Sc2Ni2Zn (Immm)

Sc2Ni2Zn was built from Sc2Co2Zn (Immm; itself a constructed crystal) by replacing Co by Ni.

Method
Structure relaxed by r2SCAN in the program VASP. Also run on that structure: PBEsol+SOC (VASP). Relaxed separately: PBEsol (VASP) and the machine-learned potential PET-OMat-S.

Computing times, on virtual CPUs of a shared AMD EPYC server
Method | k-points | One run
r2SCAN (VASP) | 11×11×11 | not given
PBEsol (VASP) | 11×11×11 | not given
PBEsol+SOC (VASP) | 11×11×11 | not given
PET-OMat-S | n/a | under 1 s on 1 CPU
PBEsol+DMFT (w2dynamics) | 10×10×10 | 8.8 min on 8 CPUs
One run is the wall time to compute the 5-atom cell from scratch, at fixed geometry with those k-points, plus any analysis of its bands, orbitals and charges, which differs between methods. DMFT's k-points and times are for primitive cells, which can have fewer atoms, and one run covers its bands and all the iterations of its loop.

The properties listed below are for a state with no moment on Ni. The density of states is a broadened average over interpolated bands, and can be 20% or more from the value at the Fermi level itself.

Structure
The crystal is orthorhombic, Immm (No. 71), with a = 4.079 Å, b = 5.150 Å, c = 7.473 Å. Its sites are Sc 4i (0, 0, 0.296); Ni 4g (0, 0.272, 0); Zn 2b (1/2, 0, 0).

Stability
At 0 K, PET-OMat-S finds no imaginary vibration in a supercell of 40 atoms.

Properties
Property | r2SCAN | PBEsol | PBEsol+SOC | PET-OMat-S
Formation energy (eV/atom) | −0.505 | −0.509 | n/a | −0.497
Volume per atom (Å³) | 15.70 | 15.35 | n/a | 16.00
Bulk modulus (GPa) | n/a | n/a | n/a | 104
Density of states at E_F (states/eV per atom) | 0.60 | 0.64 | 0.66 | n/a

It has no band gap in r2SCAN, and the states at the Fermi level are mainly Sc d and Ni d. Dynamical mean-field theory (PBEsol+DMFT in w2dynamics; U = 8.5 eV and J = 0.93 eV on Ni d) describes the paramagnet at 600 K. Such results depend on U and J. The paramagnet is a Fermi liquid. It has a mass enhancement of 1.1 and no large unscreened d moment.